Relaxed structures from a DFT study of Bi on Nb's site at the coherent twin boundary on (112) in Nb (Im-3m)

They can include metastable forms and reference structures, such as a clean host or a free molecule. Learned potentials proposed many of the starting structures, and made any amorphous part.

A guest at one site (BiNb155), relaxed in r2SCAN with the slip held:
156
Lattice="0 -9.3442 0 8.5832 4.6721 0 0 0 35.1298" pbc="T T T"
Nb 0.502 -7.008 0.632
Nb 3.353 -7.008 0.639
Nb 0.509 -2.336 0.637
Nb 3.368 -2.336 0.637
Nb 6.222 -2.336 0.648
Nb 6.217 2.336 0.639
Nb 2.408 -4.672 1.975
Nb 5.266 -4.683 1.989
Nb 8.135 -4.681 1.977
Nb 2.408 0 1.975
Nb 5.266 0.011 1.989
Nb 8.135 0.009 1.977
Nb 1.442 -7.008 3.334
Nb 1.452 -2.336 3.324
Nb 4.329 -2.336 3.327
Nb 7.159 -2.336 3.292
Nb 4.304 2.336 3.33
Nb 7.156 2.336 3.333
Nb 0.477 -4.66 4.667
Nb 3.346 -4.684 4.69
Nb 6.205 -4.685 4.697
Nb 0.477 -0.012 4.667
Nb 3.346 0.012 4.69
Nb 6.205 0.013 4.697
Nb 8.056 -2.336 5.944
Nb 2.382 -7.008 6.045
Nb 2.414 -2.336 5.97
Nb 5.242 -2.336 6.027
Nb 8.09 2.336 6.02
Nb 5.211 2.336 6.054
Nb 1.46 -4.604 7.307
Nb 1.46 -0.068 7.307
Nb 4.296 -4.67 7.383
Nb 7.145 -4.686 7.361
Nb 4.296 -0.003 7.383
Nb 7.145 0.014 7.361
Bi 0.544 -7.008 8.703
Nb 0.617 -2.336 8.748
Nb 3.376 -2.336 8.74
Nb 6.185 -2.336 8.744
Nb 3.532 -7.008 8.798
Nb 6.391 2.336 8.775
Nb 2.071 -4.687 10.127
Nb 4.892 -4.668 10.141
Nb 2.071 0.015 10.127
Nb 4.892 -0.004 10.141
Nb 7.721 -4.664 10.151
Nb 7.721 -0.008 10.151
Nb 0.009 -2.336 11.51
Nb 2.878 -2.336 11.539
Nb 5.721 -2.336 11.533
Nb 5.75 2.336 11.512
Nb 0.011 -7.008 11.579
Nb 2.927 -7.008 11.573
Nb 0.952 -4.684 12.848
Nb 6.685 -4.669 12.843
Nb 0.952 0.012 12.848
Nb 6.685 -0.003 12.843
Nb 3.815 -4.664 12.851
Nb 3.815 -0.008 12.851
Nb 1.932 -7.008 14.206
Nb 1.91 -2.336 14.195
Nb 4.777 -2.336 14.202
Nb 7.641 -2.336 14.248
Nb 4.805 2.336 14.197
Nb 7.652 2.336 14.187
Nb 0.026 -4.672 15.547
Nb 2.882 -4.674 15.549
Nb 5.745 -4.674 15.543
Nb 0.026 0 15.547
Nb 2.882 0.001 15.549
Nb 5.745 0.002 15.543
Nb 0.991 -7.008 16.901
Nb 3.845 -7.008 16.899
Nb 0.97 -2.336 16.894
Nb 3.83 -2.336 16.893
Nb 6.698 -2.336 16.89
Nb 6.693 2.336 16.892
Nb 1.927 -4.671 18.244
Nb 4.785 -4.672 18.246
Nb 7.646 -4.674 18.24
Nb 1.927 -0.001 18.244
Nb 4.785 0 18.246
Nb 7.646 0.002 18.24
Nb 0.013 -7.008 19.585
Nb 2.871 -7.008 19.585
Nb 0.004 -2.336 19.58
Nb 2.873 -2.336 19.578
Nb 5.737 -2.336 19.578
Nb 5.729 2.336 19.588
Nb 0.966 -4.67 20.934
Nb 3.828 -4.67 20.935
Nb 6.689 -4.671 20.932
Nb 0.966 -0.002 20.934
Nb 3.828 -0.002 20.935
Nb 6.689 -0.001 20.932
Nb 1.926 -7.008 22.288
Nb 1.925 -2.336 22.284
Nb 4.789 -2.336 22.284
Nb 7.649 -2.336 22.284
Nb 4.786 2.336 22.287
Nb 7.645 2.336 22.285
Nb 0.041 -4.672 23.624
Nb 2.902 -4.67 23.625
Nb 5.763 -4.671 23.625
Nb 0.041 0 23.624
Nb 2.902 -0.002 23.625
Nb 5.763 -0.001 23.625
Nb 0.99 -7.008 24.943
Nb 3.849 -7.008 24.945
Nb 0.987 -2.336 24.943
Nb 3.849 -2.336 24.945
Nb 6.71 -2.336 24.946
Nb 6.71 2.336 24.945
Nb 1.833 -4.672 26.325
Nb 4.694 -4.671 26.325
Nb 7.556 -4.672 26.324
Nb 1.833 0 26.325
Nb 4.694 -0.001 26.325
Nb 7.556 0 26.324
Nb 0.41 -7.008 27.683
Nb 3.272 -7.008 27.682
Nb 0.41 -2.336 27.685
Nb 3.27 -2.336 27.685
Nb 6.131 -2.336 27.684
Nb 6.132 2.336 27.686
Nb 2.428 -4.672 29.061
Nb 5.289 -4.671 29.062
Nb 8.149 -4.672 29.062
Nb 2.428 0 29.061
Nb 5.289 -0.001 29.062
Nb 8.149 0 29.062
Nb 1.483 -7.008 30.379
Nb 1.483 -2.336 30.384
Nb 4.344 -2.336 30.384
Nb 7.204 -2.336 30.386
Nb 4.346 2.336 30.381
Nb 7.206 2.336 30.383
Nb 0.506 -4.672 31.723
Nb 3.369 -4.671 31.724
Nb 6.229 -4.673 31.725
Nb 0.506 0 31.723
Nb 3.369 -0.001 31.724
Nb 6.229 0.001 31.725
Nb 2.406 -7.008 33.068
Nb 2.413 -2.336 33.073
Nb 5.272 -2.336 33.075
Nb 8.128 -2.336 33.075
Nb 5.269 2.336 33.071
Nb 8.131 2.336 33.076
Nb 1.455 -4.671 34.42
Nb 4.314 -4.676 34.423
Nb 7.176 -4.676 34.427
Nb 1.455 -0.001 34.42
Nb 4.314 0.004 34.423
Nb 7.176 0.004 34.427

A guest at one site (BiNb155), relaxed in r2SCAN with the slip held:
156
Lattice="0 -9.3442 0 8.5832 4.6721 0 0 0 35.1298" pbc="T T T"
Nb 0.49 -6.999 0.628
Nb 3.345 -7.009 0.623
Nb 0.49 -2.345 0.628
Nb 3.345 -2.336 0.623
Nb 6.201 -2.324 0.642
Nb 6.201 2.324 0.642
Nb 8.108 -4.672 1.937
Nb 2.4 -4.672 1.96
Nb 5.266 -4.672 1.963
Nb 2.415 0 1.983
Nb 5.273 0 1.977
Nb 8.112 0 1.986
Nb 1.443 -6.995 3.317
Nb 1.443 -2.349 3.317
Nb 4.312 -2.337 3.334
Nb 4.312 2.337 3.334
Nb 7.172 -2.329 3.352
Nb 7.172 2.329 3.352
Nb 0.456 0 4.542
Nb 3.402 -4.672 4.641
Nb 0.49 -4.672 4.695
Nb 6.233 -4.672 4.697
Nb 3.357 0 4.693
Nb 6.197 0 4.7
Nb 2.435 -6.908 5.976
Nb 2.435 -2.436 5.976
Nb 8.126 -2.342 6.047
Nb 8.126 2.342 6.047
Nb 5.28 -2.353 6.054
Nb 5.28 2.353 6.054
Bi 1.485 0 7.282
Nb 1.45 -4.672 7.374
Nb 4.285 -4.672 7.389
Nb 7.123 -4.672 7.43
Nb 4.428 0 7.364
Nb 7.226 0 7.381
Nb 0.598 -6.972 8.819
Nb 3.479 -6.991 8.772
Nb 0.598 -2.372 8.819
Nb 3.479 -2.353 8.772
Nb 6.32 -2.349 8.782
Nb 6.32 2.349 8.782
Nb 2 -4.672 10.14
Nb 4.871 0 10.113
Nb 4.837 -4.672 10.175
Nb 1.946 0 10.204
Nb 7.722 0 10.152
Nb 7.615 -4.672 10.271
Nb 2.821 -7.038 11.514
Nb 2.821 -2.306 11.514
Nb 5.681 -2.332 11.536
Nb 8.56 -2.334 11.524
Nb 5.681 2.332 11.536
Nb 8.56 2.334 11.524
Nb 3.809 0 12.84
Nb 0.926 -4.672 12.856
Nb 3.774 -4.672 12.856
Nb 6.632 -4.672 12.882
Nb 0.939 0 12.87
Nb 6.656 0 12.856
Nb 1.926 -7.01 14.197
Nb 1.926 -2.334 14.197
Nb 4.771 -2.327 14.198
Nb 7.641 -2.325 14.198
Nb 4.771 2.327 14.198
Nb 7.641 2.325 14.198
Nb 2.88 -4.672 15.536
Nb 5.743 -4.672 15.529
Nb 0.028 0 15.542
Nb 2.886 0 15.548
Nb 5.74 0 15.55
Nb 0.019 -4.672 15.553
Nb 0.985 -7.008 16.896
Nb 3.847 -7.007 16.896
Nb 0.985 -2.336 16.896
Nb 3.847 -2.337 16.896
Nb 6.708 -2.339 16.897
Nb 6.708 2.339 16.897
Nb 1.938 -4.672 18.233
Nb 4.803 -4.672 18.234
Nb 7.663 -4.672 18.237
Nb 1.938 0 18.242
Nb 4.799 0 18.241
Nb 7.659 0 18.24
Nb 0.033 -7.008 19.579
Nb 2.893 -7.006 19.577
Nb 0.033 -2.336 19.579
Nb 2.893 -2.338 19.577
Nb 5.755 -2.337 19.577
Nb 5.755 2.337 19.577
Nb 0.992 -4.672 20.93
Nb 3.853 -4.672 20.927
Nb 6.714 -4.672 20.926
Nb 0.993 0 20.932
Nb 3.854 0 20.931
Nb 6.715 0 20.93
Nb 1.951 -7.008 22.28
Nb 1.951 -2.336 22.28
Nb 4.811 -2.337 22.28
Nb 7.672 -2.336 22.28
Nb 4.811 2.337 22.28
Nb 7.672 2.336 22.28
Nb 0.066 -4.672 23.62
Nb 2.926 -4.672 23.618
Nb 5.787 -4.672 23.62
Nb 0.065 0 23.62
Nb 2.926 0 23.619
Nb 5.787 0 23.621
Nb 1.008 -7.008 24.942
Nb 3.87 -7.008 24.942
Nb 1.008 -2.336 24.942
Nb 3.87 -2.336 24.942
Nb 6.731 -2.337 24.942
Nb 6.731 2.337 24.942
Nb 1.847 -4.672 26.318
Nb 4.709 -4.672 26.318
Nb 7.571 -4.672 26.318
Nb 1.847 0 26.319
Nb 4.71 0 26.318
Nb 7.57 0 26.318
Nb 0.401 -7.009 27.678
Nb 3.261 -7.008 27.676
Nb 0.401 -2.335 27.678
Nb 3.261 -2.336 27.676
Nb 6.122 -2.337 27.677
Nb 6.122 2.337 27.677
Nb 2.414 -4.672 29.059
Nb 5.274 -4.672 29.062
Nb 8.135 -4.672 29.063
Nb 2.416 0 29.055
Nb 5.277 0 29.057
Nb 8.138 0 29.058
Nb 1.465 -7.008 30.377
Nb 1.465 -2.336 30.377
Nb 4.327 -2.336 30.378
Nb 7.187 -2.336 30.38
Nb 4.327 2.336 30.378
Nb 7.187 2.336 30.38
Nb 0.485 -4.672 31.721
Nb 3.35 -4.672 31.718
Nb 6.211 -4.672 31.719
Nb 0.485 0 31.719
Nb 3.348 0 31.71
Nb 6.208 0 31.715
Nb 2.391 -7.009 33.061
Nb 2.391 -2.336 33.061
Nb 5.252 -2.335 33.065
Nb 8.113 -2.335 33.072
Nb 5.252 2.335 33.065
Nb 8.113 2.335 33.072
Nb 1.436 -4.672 34.418
Nb 4.299 -4.672 34.417
Nb 7.161 -4.672 34.441
Nb 1.445 0 34.417
Nb 4.294 0 34.422
Nb 7.152 0 34.42

A guest at one site (BiNb155), relaxed in r2SCAN with the slip held:
156
Lattice="0 -9.3442 0 8.5832 4.6721 0 0 0 35.1298" pbc="T T T"
Nb 0.485 -7.008 0.591
Nb 3.365 -7.008 0.642
Nb 0.491 -2.336 0.635
Nb 3.351 -2.336 0.629
Nb 6.219 -2.336 0.626
Nb 6.226 2.336 0.627
Nb 2.396 -4.668 1.975
Nb 5.264 -4.671 1.987
Nb 8.134 -4.67 1.992
Nb 2.396 -0.004 1.975
Nb 5.264 -0.001 1.987
Nb 8.134 -0.002 1.992
Nb 1.417 -7.008 3.254
Nb 1.434 -2.336 3.34
Nb 4.342 -2.336 3.287
Nb 7.175 -2.336 3.344
Nb 4.312 2.336 3.339
Nb 7.15 2.336 3.327
Nb 3.389 -4.597 4.646
Nb 3.389 -0.076 4.646
Nb 0.488 -4.676 4.695
Nb 6.238 -4.667 4.7
Nb 0.488 0.004 4.695
Nb 6.238 -0.005 4.7
Nb 2.372 -2.336 6.048
Nb 5.345 2.336 6.033
Nb 8.151 2.336 6.032
Bi 2.4 -7.008 6.067
Nb 5.189 -2.336 6.053
Nb 8.02 -2.336 6.08
Nb 4.281 -4.68 7.381
Nb 7.138 -4.667 7.38
Nb 1.403 -4.587 7.424
Nb 1.403 -0.085 7.424
Nb 4.281 0.008 7.381
Nb 7.138 -0.005 7.38
Nb 0.581 -7.008 8.766
Nb 0.551 -2.336 8.828
Nb 3.46 -2.336 8.774
Nb 6.328 -2.336 8.781
Nb 6.325 2.336 8.768
Nb 3.549 -7.008 8.857
Nb 4.891 -4.666 10.136
Nb 7.759 -4.664 10.141
Nb 4.891 -0.006 10.136
Nb 7.759 -0.008 10.141
Nb 2.022 -4.672 10.153
Nb 2.022 0 10.153
Nb 0.002 -7.008 11.521
Nb 2.879 -7.008 11.532
Nb 2.857 -2.336 11.523
Nb 5.723 -2.336 11.52
Nb 5.726 2.336 11.525
Nb 0 -2.336 11.557
Nb 3.818 -4.672 12.846
Nb 6.674 -4.665 12.847
Nb 3.818 0 12.846
Nb 6.674 -0.007 12.847
Nb 0.951 -4.676 12.854
Nb 0.951 0.003 12.854
Nb 1.941 -7.008 14.185
Nb 1.93 -2.336 14.191
Nb 4.79 -2.336 14.182
Nb 7.65 -2.336 14.182
Nb 4.798 2.336 14.191
Nb 7.649 2.336 14.19
Nb 0.023 -4.676 15.541
Nb 2.885 -4.673 15.542
Nb 5.746 -4.669 15.539
Nb 0.023 0.004 15.541
Nb 2.885 0.001 15.542
Nb 5.746 -0.003 15.539
Nb 0.979 -7.008 16.891
Nb 3.84 -7.008 16.894
Nb 0.98 -2.336 16.892
Nb 3.838 -2.336 16.89
Nb 6.7 -2.336 16.893
Nb 6.702 2.336 16.891
Nb 1.926 -4.672 18.234
Nb 4.788 -4.671 18.233
Nb 7.649 -4.671 18.232
Nb 1.926 0 18.234
Nb 4.788 -0.001 18.233
Nb 7.649 -0.001 18.232
Nb 0.013 -7.008 19.575
Nb 2.875 -7.008 19.576
Nb 0.013 -2.336 19.575
Nb 2.874 -2.336 19.579
Nb 5.736 -2.336 19.576
Nb 5.735 2.336 19.576
Nb 0.971 -4.672 20.928
Nb 3.832 -4.672 20.928
Nb 6.692 -4.672 20.927
Nb 0.971 0 20.928
Nb 3.832 0 20.928
Nb 6.692 0 20.927
Nb 1.929 -7.008 22.278
Nb 1.929 -2.336 22.278
Nb 4.791 -2.336 22.277
Nb 7.653 -2.336 22.278
Nb 4.79 2.336 22.278
Nb 7.651 2.336 22.278
Nb 0.043 -4.672 23.618
Nb 2.904 -4.672 23.619
Nb 5.766 -4.672 23.619
Nb 0.043 0 23.618
Nb 2.904 -0.001 23.619
Nb 5.766 0 23.619
Nb 0.987 -7.008 24.939
Nb 3.848 -7.008 24.939
Nb 0.989 -2.336 24.94
Nb 3.85 -2.336 24.941
Nb 6.709 -2.336 24.939
Nb 6.711 2.336 24.94
Nb 1.835 -4.673 26.318
Nb 4.696 -4.671 26.319
Nb 7.557 -4.672 26.318
Nb 1.835 0.001 26.318
Nb 4.696 -0.001 26.319
Nb 7.557 0 26.318
Nb 0.406 -7.008 27.682
Nb 3.266 -7.008 27.673
Nb 0.408 -2.336 27.677
Nb 3.266 -2.336 27.679
Nb 6.129 -2.336 27.679
Nb 6.129 2.336 27.677
Nb 2.423 -4.672 29.056
Nb 5.285 -4.671 29.058
Nb 8.146 -4.673 29.057
Nb 2.423 0 29.056
Nb 5.285 -0.001 29.058
Nb 8.146 0.001 29.057
Nb 1.476 -7.008 30.378
Nb 1.475 -2.336 30.379
Nb 4.34 -2.336 30.38
Nb 7.203 -2.336 30.379
Nb 4.335 2.336 30.374
Nb 7.196 2.336 30.376
Nb 0.503 -4.671 31.718
Nb 3.364 -4.672 31.715
Nb 6.224 -4.674 31.716
Nb 0.503 -0.001 31.718
Nb 3.364 0 31.715
Nb 6.224 0.002 31.716
Nb 2.412 -7.008 33.072
Nb 2.408 -2.336 33.068
Nb 5.267 -2.336 33.065
Nb 8.126 -2.336 33.084
Nb 5.267 2.336 33.073
Nb 8.124 2.336 33.066
Nb 1.451 -4.667 34.42
Nb 4.305 -4.673 34.417
Nb 7.167 -4.679 34.429
Nb 1.451 -0.005 34.42
Nb 4.305 0.001 34.417
Nb 7.167 0.007 34.429

A guest at one site (BiNb155), relaxed in r2SCAN with the slip held:
156
Lattice="0 -9.3442 0 8.5832 4.6721 0 0 0 35.1298" pbc="T T T"
Nb 0.493 -7.01 0.648
Nb 3.394 -6.927 0.596
Nb 3.394 -2.417 0.596
Nb 0.493 -2.334 0.648
Nb 6.241 -2.339 0.654
Nb 6.241 2.339 0.654
Nb 2.41 -4.672 2.005
Nb 5.226 -4.672 2.015
Nb 8.025 -4.672 2.011
Bi 2.411 0 2.003
Nb 5.379 0 1.996
Nb 8.179 0 1.999
Nb 1.419 -6.93 3.416
Nb 1.419 -2.415 3.416
Nb 4.313 -2.328 3.366
Nb 7.155 -2.334 3.366
Nb 4.313 2.328 3.366
Nb 7.155 2.334 3.366
Nb 3.372 -4.672 4.721
Nb 6.239 -4.672 4.738
Nb 0.492 0 4.722
Nb 6.217 0 4.732
Nb 0.465 -4.672 4.772
Nb 3.386 0 4.817
Nb 2.392 -7.003 6.079
Nb 2.392 -2.341 6.079
Nb 5.244 -2.339 6.062
Nb 8.113 -2.335 6.073
Nb 5.244 2.339 6.062
Nb 8.113 2.335 6.073
Nb 1.439 -4.672 7.405
Nb 4.305 -4.672 7.392
Nb 7.154 -4.672 7.405
Nb 1.431 0 7.388
Nb 4.302 0 7.435
Nb 7.154 0 7.41
Nb 0.598 -7.009 8.786
Nb 3.452 -7.003 8.78
Nb 0.598 -2.335 8.786
Nb 3.452 -2.341 8.78
Nb 6.32 -2.342 8.773
Nb 6.32 2.342 8.773
Nb 2.022 -4.672 10.142
Nb 4.889 -4.672 10.136
Nb 7.75 -4.672 10.139
Nb 2.028 0 10.139
Nb 4.893 0 10.134
Nb 7.751 0 10.141
Nb 0.008 -7.01 11.519
Nb 2.868 -7.009 11.52
Nb 0.008 -2.334 11.519
Nb 2.868 -2.336 11.52
Nb 5.729 -2.34 11.519
Nb 5.729 2.34 11.519
Nb 0.95 -4.672 12.841
Nb 3.813 -4.672 12.839
Nb 6.673 -4.672 12.84
Nb 0.955 0 12.839
Nb 3.817 0 12.84
Nb 6.672 0 12.837
Nb 1.928 -7.008 14.18
Nb 1.928 -2.336 14.18
Nb 4.788 -2.337 14.18
Nb 7.648 -2.337 14.179
Nb 4.788 2.337 14.18
Nb 7.648 2.337 14.179
Nb 0.023 -4.672 15.531
Nb 2.884 -4.672 15.531
Nb 5.746 -4.672 15.532
Nb 0.024 0 15.531
Nb 2.885 0 15.531
Nb 5.745 0 15.529
Nb 0.98 -7.008 16.881
Nb 3.841 -7.008 16.882
Nb 0.98 -2.336 16.881
Nb 3.841 -2.336 16.882
Nb 6.702 -2.336 16.881
Nb 6.702 2.336 16.881
Nb 1.928 -4.672 18.223
Nb 4.79 -4.672 18.224
Nb 7.65 -4.672 18.225
Nb 1.928 0 18.225
Nb 4.788 0 18.224
Nb 7.649 0 18.224
Nb 0.015 -7.008 19.566
Nb 2.876 -7.008 19.566
Nb 0.015 -2.336 19.566
Nb 2.876 -2.336 19.566
Nb 5.737 -2.336 19.567
Nb 5.737 2.336 19.567
Nb 0.972 -4.672 20.917
Nb 3.833 -4.672 20.917
Nb 6.693 -4.672 20.917
Nb 0.971 0 20.918
Nb 3.833 0 20.918
Nb 6.694 0 20.917
Nb 1.929 -7.008 22.268
Nb 1.929 -2.336 22.268
Nb 4.791 -2.336 22.269
Nb 7.651 -2.336 22.268
Nb 4.791 2.336 22.269
Nb 7.651 2.336 22.268
Nb 0.044 -4.672 23.608
Nb 2.906 -4.672 23.609
Nb 5.766 -4.672 23.61
Nb 0.043 0 23.612
Nb 2.904 0 23.606
Nb 5.766 0 23.607
Nb 0.988 -7.008 24.929
Nb 3.849 -7.009 24.929
Nb 0.988 -2.336 24.929
Nb 3.849 -2.335 24.929
Nb 6.711 -2.338 24.93
Nb 6.711 2.338 24.93
Nb 1.831 -4.672 26.309
Nb 4.694 -4.672 26.31
Nb 7.559 -4.672 26.313
Nb 1.833 0 26.304
Nb 4.693 0 26.306
Nb 7.553 0 26.305
Nb 0.401 -7.005 27.668
Nb 3.262 -7.01 27.666
Nb 0.401 -2.339 27.668
Nb 3.262 -2.334 27.666
Nb 6.123 -2.332 27.666
Nb 6.123 2.332 27.666
Nb 2.423 -4.672 29.047
Nb 5.283 -4.672 29.044
Nb 2.424 0 29.049
Nb 8.143 0 29.047
Nb 8.138 -4.672 29.061
Nb 5.282 0 29.053
Nb 1.477 -7.004 30.368
Nb 1.477 -2.34 30.368
Nb 4.335 -2.334 30.367
Nb 7.194 -2.329 30.376
Nb 4.335 2.334 30.367
Nb 7.194 2.329 30.376
Nb 0.494 -4.672 31.714
Nb 3.357 -4.672 31.706
Nb 6.222 -4.672 31.706
Nb 0.485 0 31.673
Nb 3.365 0 31.719
Nb 6.227 0 31.706
Nb 2.393 -7.003 33.06
Nb 2.393 -2.341 33.06
Nb 5.26 -2.336 33.074
Nb 8.129 -2.335 33.08
Nb 5.26 2.336 33.074
Nb 8.129 2.335 33.08
Nb 1.418 0 34.331
Nb 1.433 -4.672 34.432
Nb 4.341 -4.672 34.378
Nb 7.171 -4.672 34.427
Nb 4.314 0 34.427
Nb 7.145 0 34.417

A guest at one site (BiNb155), relaxed in r2SCAN with the slip held:
156
Lattice="0 -9.3442 0 8.5832 4.6721 0 0 0 35.1298" pbc="T T T"
Nb 6.266 2.336 0.645
Bi 0.498 -7.008 0.657
Nb 3.467 -7.008 0.651
Nb 0.498 -2.336 0.657
Nb 3.313 -2.336 0.669
Nb 6.112 -2.336 0.663
Nb 2.413 -4.675 2.01
Nb 5.251 -4.676 2.008
Nb 2.413 0.002 2.01
Nb 5.251 0.003 2.008
Nb 8.097 -4.755 2.063
Nb 8.097 0.083 2.063
Nb 1.472 -2.336 3.369
Nb 4.34 -2.336 3.387
Nb 7.178 -2.336 3.363
Nb 4.316 2.336 3.373
Nb 7.15 2.336 3.421
Nb 1.484 -7.008 3.464
Nb 0.51 -4.668 4.739
Nb 3.359 -4.671 4.718
Nb 6.23 -4.674 4.724
Nb 0.51 -0.004 4.739
Nb 3.359 -0.001 4.718
Nb 6.23 0.001 4.724
Nb 2.398 -7.008 6.111
Nb 2.393 -2.336 6.074
Nb 5.24 -2.336 6.079
Nb 8.1 -2.336 6.069
Nb 5.246 2.336 6.079
Nb 8.115 2.336 6.086
Nb 1.44 -4.669 7.402
Nb 4.307 -4.665 7.391
Nb 7.166 -4.674 7.402
Nb 1.44 -0.003 7.402
Nb 4.307 -0.007 7.391
Nb 7.166 0.002 7.402
Nb 0.589 -7.008 8.777
Nb 3.453 -7.008 8.763
Nb 0.595 -2.336 8.78
Nb 3.457 -2.336 8.778
Nb 6.317 -2.336 8.767
Nb 6.315 2.336 8.781
Nb 2.026 -4.672 10.141
Nb 4.888 -4.669 10.136
Nb 7.748 -4.671 10.14
Nb 2.026 0 10.141
Nb 4.888 -0.003 10.136
Nb 7.748 -0.001 10.14
Nb 0.011 -7.008 11.516
Nb 2.872 -7.008 11.515
Nb 0.005 -2.336 11.519
Nb 2.869 -2.336 11.517
Nb 5.729 -2.336 11.516
Nb 5.729 2.336 11.517
Nb 0.951 -4.672 12.838
Nb 3.812 -4.672 12.838
Nb 6.672 -4.671 12.837
Nb 0.951 0 12.838
Nb 3.812 0 12.838
Nb 6.672 -0.001 12.837
Nb 1.927 -7.008 14.178
Nb 1.927 -2.336 14.178
Nb 4.787 -2.336 14.179
Nb 7.649 -2.336 14.179
Nb 4.787 2.336 14.178
Nb 7.648 2.336 14.178
Nb 0.023 -4.672 15.528
Nb 2.884 -4.672 15.529
Nb 5.745 -4.672 15.528
Nb 0.023 0 15.528
Nb 2.884 0 15.529
Nb 5.745 0 15.528
Nb 0.981 -7.008 16.88
Nb 3.842 -7.008 16.88
Nb 0.98 -2.336 16.879
Nb 3.842 -2.336 16.88
Nb 6.703 -2.336 16.88
Nb 6.702 2.336 16.88
Nb 1.928 -4.672 18.222
Nb 4.79 -4.672 18.222
Nb 7.651 -4.672 18.222
Nb 1.928 0 18.222
Nb 4.79 0 18.222
Nb 7.651 0 18.222
Nb 0.015 -7.008 19.564
Nb 2.876 -7.008 19.564
Nb 0.016 -2.336 19.565
Nb 2.877 -2.336 19.564
Nb 5.737 -2.336 19.563
Nb 5.737 2.336 19.564
Nb 0.973 -4.672 20.915
Nb 3.834 -4.672 20.916
Nb 6.695 -4.672 20.915
Nb 0.973 0 20.915
Nb 3.834 0 20.916
Nb 6.695 0 20.915
Nb 1.931 -7.008 22.265
Nb 1.931 -2.336 22.265
Nb 4.792 -2.336 22.266
Nb 7.652 -2.336 22.266
Nb 4.792 2.336 22.265
Nb 7.652 2.336 22.265
Nb 0.045 -4.672 23.606
Nb 2.907 -4.673 23.606
Nb 5.767 -4.672 23.606
Nb 0.045 0 23.606
Nb 2.907 0.001 23.606
Nb 5.767 0 23.606
Nb 0.985 -7.008 24.928
Nb 3.85 -7.008 24.927
Nb 0.991 -2.336 24.925
Nb 3.85 -2.336 24.927
Nb 6.707 -2.336 24.929
Nb 6.71 2.336 24.926
Nb 1.831 -4.673 26.303
Nb 4.691 -4.675 26.308
Nb 7.553 -4.672 26.303
Nb 1.831 0.001 26.303
Nb 4.691 0.003 26.308
Nb 7.553 0 26.303
Nb 0.407 -7.008 27.666
Nb 3.262 -7.008 27.677
Nb 0.401 -2.336 27.663
Nb 3.264 -2.336 27.662
Nb 6.126 -2.336 27.681
Nb 6.122 2.336 27.666
Nb 2.413 -4.671 29.042
Nb 8.139 -4.675 29.042
Nb 2.413 -0.002 29.042
Nb 8.139 0.003 29.042
Nb 5.272 -4.679 29.053
Nb 5.272 0.007 29.053
Nb 7.181 -2.336 30.333
Nb 1.48 -7.008 30.374
Nb 1.464 -2.336 30.358
Nb 4.333 -2.336 30.364
Nb 4.339 2.336 30.365
Nb 7.186 2.336 30.369
Nb 0.486 -4.668 31.705
Nb 3.349 -4.671 31.719
Nb 6.221 -4.673 31.726
Nb 0.486 -0.004 31.705
Nb 3.349 -0.001 31.719
Nb 6.221 0.001 31.726
Nb 2.429 -2.336 33.023
Nb 8.095 -2.336 32.98
Nb 2.401 -7.008 33.081
Nb 5.263 -2.336 33.071
Nb 5.24 2.336 33.057
Nb 8.107 2.336 33.074
Nb 4.329 -4.669 34.436
Nb 7.166 -4.67 34.433
Nb 1.482 -4.589 34.381
Nb 1.482 -0.083 34.381
Nb 4.329 -0.003 34.436
Nb 7.166 -0.002 34.433
